Relaxed structures from a DFT study of the aqueous cleavage of the Zr-O bond of Zr(OH)3-OZr(OH)3 (a cluster model of ZrO2) by water; 3 further explicit waters, hydrolysis

They can include metastable forms and fragments. Learned potentials proposed many of the starting structures.

The reactants' complex (14 H, 11 O and 2 Zr atoms, singlet), relaxed in B3LYP-D4 in a continuum of water:
27
pbc="F F F"
O 1.326 1.822 2.638
Zr 0.081 0.322 2.122
O -0.724 0.021 3.886
O -1.702 0.766 1.168
O 0.906 0.603 0.1
Zr 0.659 -0.277 -1.866
O 2.589 -0.152 -2.386
O 0.038 -1.561 -3.281
O 0.025 1.499 -2.614
O -1.493 2.868 -0.697
O -1.47 -0.632 -1.032
O 1.106 -2.145 -0.599
O 0.854 -1.568 1.912
H 1.374 2.148 3.548
H -1.126 -0.127 4.748
H -2.53 0.727 1.669
H 1.573 1.307 0.074
H -0.756 -2.108 -3.344
H -0.401 1.598 -3.477
H -1.597 2.179 -0.006
H -0.957 2.421 -1.392
H -1.681 -0.13 -0.186
H -1.74 -1.552 -0.885
H 1.012 -2.021 0.402
H 0.654 -2.97 -0.831
H 0.672 -2.255 2.569
H 3.309 -0.78 -2.24

The products' complex (14 H, 11 O and 2 Zr atoms, singlet), relaxed in B3LYP-D4 in a continuum of water:
27
pbc="F F F"
O 2.892 -2.604 -1.471
Zr 1.679 -1.441 -0.394
O 0.694 -0.686 -2.318
O -0.237 -2.165 -0.126
O 2.167 0.454 -0.093
Zr -1.344 1.956 -0.071
O -3.273 2.18 0.491
O 0.043 1.564 1.318
O -0.916 3.845 -0.386
O 0.353 -0.615 3.011
O -1.944 -0.235 0.206
O -0.907 1.317 -1.984
O 2.175 -2.028 1.508
H 3.741 -2.326 -1.845
H 0.235 -1.345 -2.861
H -0.355 -2.774 0.618
H 1.506 1.006 0.39
H 0.067 0.8 1.943
H -0.858 4.751 -0.704
H 1.014 -1.167 2.519
H -0.451 -1.155 3.034
H -2.786 -0.514 -0.185
H -1.287 -0.997 0.069
H 0.053 0.1 -2.213
H -0.726 1.992 -2.654
H 2.169 -2.958 1.778
H -3.704 3.044 0.421
